Relaxed structures: Pm-3m LaSn3(110) on I-43d Cu15Si4(110)

2 cells of LaSn3(110) on 1 of Cu15Si4(110), with [1-1-1] along [1-1-1]; the film is strained by +0.3% and +0.3% in the plane and +0.0% along its normal. The learned potential PET-MAD placed the film on the substrate, for up to three pairs of terminations. DFT then relaxed up to 6 Å on each side of the interface, with the rest of the substrate held and the rest of the film rigid, and the same atoms of each slab alone.

The interface (60 Cu, 8 La, 16 Si and 24 Sn atoms), relaxed in r2SCAN+rVV10:
108
Lattice="8.3064 0 0 -2.7688 7.8314 0 0 0 40.32" pbc="T T F"
Cu 3.493 3.337 7.432
Cu -0.664 4.23 7.413
Cu 5.859 6.022 7.529
Si 5.233 1.701 7.594
Cu 4.12 7.811 7.688
Cu 1.671 4.991 7.883
Si 1.158 2.661 8.099
Si -0.237 6.532 8.088
Cu 3.032 1.139 8.443
Si 3.819 5.537 8.618
Cu 5.515 3.85 8.733
Cu 7.27 2.136 8.828
Cu 1.989 7.308 8.754
Cu 0.788 0.359 8.894
Cu 2.814 3.38 9.747
Cu 0.059 4.537 9.664
Cu -2.07 5.919 9.944
Cu 5.08 1.767 10.014
Cu 4.155 7.436 10.128
Cu 0.083 6.935 10.436
Cu 0.667 2.36 10.607
Cu 2.245 5.622 10.62
Si 6.64 3.557 10.944
Cu 4.476 4.653 11.021
Cu 2.846 1.408 11.244
Si 0.73 0.012 11.462
Si 2.106 7.818 11.532
Cu 6.998 1.373 11.865
Si 2.524 3.59 12.132
Cu 0.366 4.573 12.064
Cu 4.854 2.463 12.353
Cu -1.873 5.589 12.389
Cu 4.231 6.846 12.524
Cu 0.078 7.436 12.865
Cu 0.891 1.85 13.025
Cu 2.077 5.873 13.194
Cu 6.985 3.414 13.363
Cu 4.216 4.51 13.523
Cu 5.044 0.397 13.864
Cu -2.077 7.342 14.042
Cu 3.122 2.049 14.051
Si -0.245 5.527 14.29
Cu 1.447 3.823 14.392
Cu 7.275 1.186 14.549
Si 5.296 2.652 14.947
Si 3.908 6.553 14.864
Cu 5.91 5.114 15.185
Cu 0.057 7.737 15.385
Si 1.145 1.634 15.48
Cu 1.735 5.994 15.671
Cu -0.797 3.391 15.809
Cu 3.725 4.302 15.951
Cu 5.601 0.616 16.282
Cu 5.585 7.324 16.378
Cu 3.442 1.971 16.584
Cu 1.441 3.656 16.778
Cu -0.439 5.71 16.779
Cu 3.442 6.328 17.327
Cu -0.446 1.641 17.453
Cu 5.605 2.769 17.552
Cu 1.833 0.499 17.683
Si 1.219 7.4 17.736
Cu 5.606 5.228 17.812
Si 3.472 3.845 18.33
Si -0.679 3.871 18.415
Cu 1.423 5.174 18.674
Si 5.421 7.49 18.788
Cu 5.995 0.479 18.879
Cu 1.427 2.64 18.929
Cu 3.76 1.603 19.091
Cu -0.831 6.247 19.152
Cu 3.746 5.794 19.628
Cu 5.507 3.89 19.906
Cu -0.667 2.064 20.046
Cu 1.524 7.05 20.232
Cu 1.78 0.621 20.255
Sn 5.261 1.568 21.302
La 2.46 3.572 21.469
Sn -0.373 5.435 21.506
La 5.063 7.232 21.75
Sn 2.401 0.517 22.974
Sn -0.395 2.499 22.971
Sn 5.259 4.271 22.985
Sn 2.188 6.5 23.007
La 5.113 1.493 24.823
Sn 2.334 3.468 24.807
La -0.446 5.42 24.862
Sn 5.21 7.501 24.926
Sn 2.35 0.533 26.471
Sn -0.419 2.491 26.471
Sn 5.119 4.448 26.471
Sn 2.35 6.406 26.471
Sn 5.119 1.512 28.161
La 2.35 3.47 28.161
Sn -0.419 5.427 28.161
La 5.119 7.385 28.161
Sn 2.387 0.512 29.784
Sn -0.445 2.511 29.789
Sn 5.155 4.428 29.784
Sn 2.324 6.427 29.789
La 5.123 1.512 31.466
La -0.415 5.428 31.466
Sn 2.35 3.467 31.6
Sn 5.119 7.383 31.6
Sn 2.146 0.673 32.979
Sn -0.206 2.349 32.999
Sn 4.915 4.588 32.979
Sn 2.562 6.265 32.999

The strained slab of Pm-3m LaSn3(110) alone (8 La and 24 Sn atoms), relaxed in r2SCAN+rVV10:
32
Lattice="8.3064 0 0 -2.7688 7.8314 0 0 0 25.6" pbc="T T F"
Sn 5.125 1.539 7.006
Sn -0.412 5.455 7.006
La 2.358 3.499 7.316
La 5.127 7.415 7.316
Sn 2.497 0.463 8.592
Sn -0.55 2.618 8.591
Sn 5.266 4.379 8.592
Sn 2.219 6.534 8.591
La 5.129 1.54 10.511
Sn 2.359 3.497 10.513
La -0.408 5.456 10.511
Sn 5.128 7.412 10.513
Sn 2.361 0.561 12.081
Sn -0.408 2.519 12.081
Sn 5.13 4.477 12.081
Sn 2.361 6.435 12.081
Sn 5.13 1.54 13.771
La 2.361 3.498 13.771
Sn -0.408 5.456 13.771
La 5.13 7.414 13.771
Sn 2.397 0.541 15.394
Sn -0.434 2.54 15.399
Sn 5.166 4.456 15.394
Sn 2.334 6.455 15.399
La 5.134 1.541 17.076
La -0.404 5.456 17.076
Sn 2.361 3.496 17.21
Sn 5.13 7.411 17.21
Sn 2.157 0.701 18.589
Sn -0.196 2.378 18.609
Sn 4.926 4.617 18.589
Sn 2.573 6.293 18.609

The interface (60 Cu, 8 La, 16 Si and 24 Sn atoms), relaxed in r2SCAN+rVV10:
108
Lattice="8.3064 0 0 -2.7688 7.8314 0 0 0 40.32" pbc="T T F"
Cu 3.493 3.337 7.391
Cu -0.664 4.23 7.373
Cu 5.859 6.022 7.488
Si 5.233 1.701 7.554
Cu 4.12 7.811 7.648
Cu 1.671 4.991 7.842
Si -0.237 6.532 8.048
Si 1.158 2.661 8.059
Cu 3.032 1.139 8.402
Si 3.819 5.537 8.578
Cu 5.515 3.85 8.693
Cu 1.989 7.308 8.713
Cu 7.27 2.136 8.787
Cu 0.788 0.359 8.853
Cu 0.059 4.537 9.623
Cu 2.814 3.38 9.706
Cu -2.07 5.919 9.904
Cu 5.08 1.767 9.974
Cu 4.155 7.436 10.087
Cu 0.083 6.935 10.395
Cu 0.667 2.36 10.566
Cu 2.245 5.622 10.58
Si 6.64 3.557 10.904
Cu 4.476 4.653 10.98
Cu 2.846 1.408 11.203
Si 0.73 0.012 11.422
Si 2.106 7.818 11.492
Cu 6.998 1.373 11.824
Cu 0.366 4.573 12.023
Si 2.524 3.59 12.091
Cu 4.854 2.463 12.313
Cu -1.873 5.589 12.348
Cu 4.231 6.846 12.483
Cu 0.078 7.436 12.824
Cu 0.891 1.85 12.985
Cu 2.077 5.873 13.153
Cu 6.985 3.414 13.322
Cu 4.216 4.51 13.483
Cu 5.044 0.397 13.823
Cu 3.122 2.049 14.01
Cu -2.077 7.342 14.001
Si -0.245 5.527 14.249
Cu 1.447 3.823 14.351
Cu 7.275 1.186 14.508
Si 3.911 6.552 14.846
Si 5.299 2.637 14.866
Cu 5.891 5.103 15.182
Si 1.147 1.621 15.435
Cu 0.057 7.73 15.358
Cu -0.719 3.437 15.693
Cu 1.732 5.954 15.697
Cu 3.671 4.293 15.86
Cu 5.599 0.561 16.201
Cu 5.629 7.303 16.36
Cu 3.458 1.957 16.543
Cu -0.499 5.745 16.744
Cu 1.449 3.561 16.825
Cu -0.474 1.671 17.329
Cu 5.617 2.869 17.261
Cu 3.48 6.324 17.376
Cu 1.766 0.658 17.733
Si 1.149 7.462 17.659
Cu 5.602 5.24 17.949
Si 3.502 3.922 18.231
Si -0.675 3.901 18.29
Cu 1.457 5.291 18.552
Cu 5.893 0.589 18.703
Si 5.344 7.54 18.753
Cu 3.689 1.622 19.078
Cu 1.481 2.876 19.146
Cu -0.8 6.369 19.124
Cu 5.511 3.358 19.674
Cu -0.624 1.964 19.815
Cu 3.723 5.819 19.779
Cu 1.373 7.156 20.184
Cu 1.644 0.749 20.331
Sn 0.169 4.782 21.035
Sn 3.183 3.208 21.211
Sn 5.699 1.161 21.313
Sn 5.729 6.646 21.347
Sn 3.014 0.141 22.622
Sn 5.819 3.979 22.809
La 0.277 2.038 22.963
La 2.936 5.994 23.012
Sn 5.802 1.068 24.703
Sn 2.96 3.054 24.686
Sn 0.222 4.992 24.672
Sn 5.703 6.99 24.706
La 2.974 0.106 26.263
Sn 0.206 2.063 26.263
La 5.743 4.021 26.263
Sn 2.975 5.979 26.263
Sn 5.743 1.085 27.953
Sn 2.975 3.042 27.953
Sn 0.206 5 27.953
Sn 5.743 6.958 27.953
Sn 2.974 0.102 29.527
La 0.204 2.061 29.516
Sn 5.743 4.018 29.527
La 2.973 5.977 29.516
Sn 5.892 0.977 31.466
Sn 2.827 3.147 31.462
Sn 0.355 4.892 31.466
Sn 5.596 7.063 31.462
La 2.973 0.104 32.681
La 5.742 4.019 32.681
Sn 0.195 2.053 33.05
Sn 2.964 5.969 33.05

The strained slab of Pm-3m LaSn3(110) alone (8 La and 24 Sn atoms), relaxed in r2SCAN+rVV10:
32
Lattice="8.3064 0 0 -2.7688 7.8314 0 0 0 25.6" pbc="T T F"
Sn 3.2 2.909 6.949
Sn -2.339 6.824 6.949
Sn 5.531 1.262 6.953
Sn -0.007 5.178 6.953
Sn 2.98 0.128 8.336
Sn 5.749 4.043 8.336
La 0.213 2.085 8.586
La 2.981 6 8.586
Sn 5.794 1.075 10.2
Sn 2.937 3.094 10.196
Sn 0.257 4.991 10.201
Sn 5.706 7.01 10.195
La 2.977 0.129 11.825
Sn 0.208 2.087 11.825
La 5.746 4.045 11.825
Sn 2.977 6.003 11.825
Sn 5.746 1.108 13.515
Sn 2.977 3.066 13.515
Sn 0.208 5.024 13.515
Sn 5.746 6.982 13.515
Sn 2.977 0.126 15.088
La 0.207 2.085 15.078
Sn 5.746 4.041 15.088
La 2.976 6.001 15.078
Sn 5.895 1 17.028
Sn 2.83 3.171 17.023
Sn 0.357 4.916 17.028
Sn 5.598 7.086 17.023
La 2.976 0.127 18.243
La 5.745 4.043 18.243
Sn 0.198 2.077 18.612
Sn 2.967 5.992 18.612

The interface (60 Cu, 8 La, 16 Si and 24 Sn atoms), relaxed in r2SCAN+rVV10:
108
Lattice="8.3064 0 0 -2.7688 7.8314 0 0 0 40.32" pbc="T T F"
Cu 5.625 3.767 7.26
Cu 3.736 5.612 7.412
Cu 7.495 2.085 7.585
Cu 1.815 7.349 7.708
Cu 1.084 0.496 7.852
Cu -0.474 4.416 8.068
Cu 3.458 3.32 8.251
Cu 5.95 6.002 8.338
Si 5.299 1.698 8.446
Cu 4.199 7.748 8.578
Cu 1.772 5.087 8.815
Si 1.13 2.696 8.893
Si -0.173 6.614 8.959
Cu 3.103 1.137 9.271
Cu 5.617 3.855 9.706
Si 3.919 5.54 9.765
Cu 7.265 2.027 10.046
Cu 2.078 7.365 10.047
Cu 0.928 0.45 10.204
Cu 0.029 4.519 10.46
Cu 2.798 3.382 10.593
Cu 6.217 5.903 10.845
Cu 4.987 1.856 10.929
Cu 4.245 7.452 11.125
Cu 0.067 6.872 11.391
Cu 0.705 2.487 11.642
Cu 2.251 5.554 11.645
Si 6.679 3.577 11.92
Cu 4.489 4.579 11.995
Cu 2.837 1.383 12.142
Si 0.735 0 12.479
Si 4.888 0 12.479
Cu 7 1.381 12.82
Cu 0.353 4.597 12.977
Si 2.524 3.569 13.079
Cu 4.845 2.447 13.327
Cu -1.878 5.584 13.318
Cu 4.231 6.846 13.504
Cu 0.078 7.436 13.845
Cu 0.891 1.85 14.006
Cu 2.077 5.873 14.174
Cu 6.985 3.414 14.343
Cu 4.216 4.51 14.504
Cu 4.983 0.392 14.919
Cu 3.103 2.113 15.036
Cu -2.096 7.348 14.972
Si -0.273 5.573 15.301
Cu 7.247 1.196 15.445
Cu 1.297 3.833 15.351
Si 5.272 2.647 15.937
Si 3.871 6.55 15.851
Cu 5.884 5.11 16.145
Si 1.089 1.643 16.438
Cu -0.015 7.772 16.353
Cu 1.698 5.998 16.714
Cu 3.577 4.285 16.774
Cu -0.905 3.318 16.905
Cu 5.784 0.618 17.305
Cu 5.569 7.432 17.291
Cu 3.463 1.939 17.551
Cu 1.37 3.53 17.824
Cu -0.554 5.835 17.769
Cu 3.475 6.259 18.424
Si 1.209 7.596 18.573
Cu 5.587 2.66 18.719
Cu 5.585 5.064 18.689
Cu 1.8 0.571 18.831
Cu -0.366 1.675 18.756
Si 3.406 3.852 19.049
Si -0.602 3.956 19.321
Cu 1.368 5.434 19.452
Si 5.314 7.243 19.611
Cu 5.948 0.386 19.965
Cu 3.697 1.736 20.224
Cu 1.518 3.157 20.28
Cu -1.043 6.104 20.293
Sn 6.346 2.635 21.386
Sn 1.147 7.103 21.525
La 4.009 5.102 21.616
La 0.911 0.89 21.89
Sn 1.113 3.975 23.084
Sn 3.784 2.021 23.196
Sn -1.499 5.789 23.169
Sn 6.504 0.017 23.4
La 6.592 2.983 24.91
Sn 3.773 4.858 24.947
La 1.038 6.874 25.022
Sn 1.079 1.069 25.06
Sn 6.594 0.032 26.595
Sn 3.825 1.99 26.595
Sn 1.056 3.948 26.595
Sn -1.712 5.906 26.595
La 1.056 1.011 28.285
Sn 6.594 2.969 28.285
La 3.825 4.927 28.285
Sn 1.056 6.885 28.285
Sn 6.567 0.053 29.913
Sn 3.862 1.97 29.908
Sn 1.03 3.969 29.913
Sn -1.676 5.885 29.908
La 6.598 2.97 31.59
La 1.06 6.886 31.59
Sn 1.057 1.009 31.723
Sn 3.825 4.925 31.723
Sn 3.621 2.13 33.103
Sn 1.269 3.807 33.123
Sn -1.916 6.046 33.103
Sn 4.037 7.723 33.123
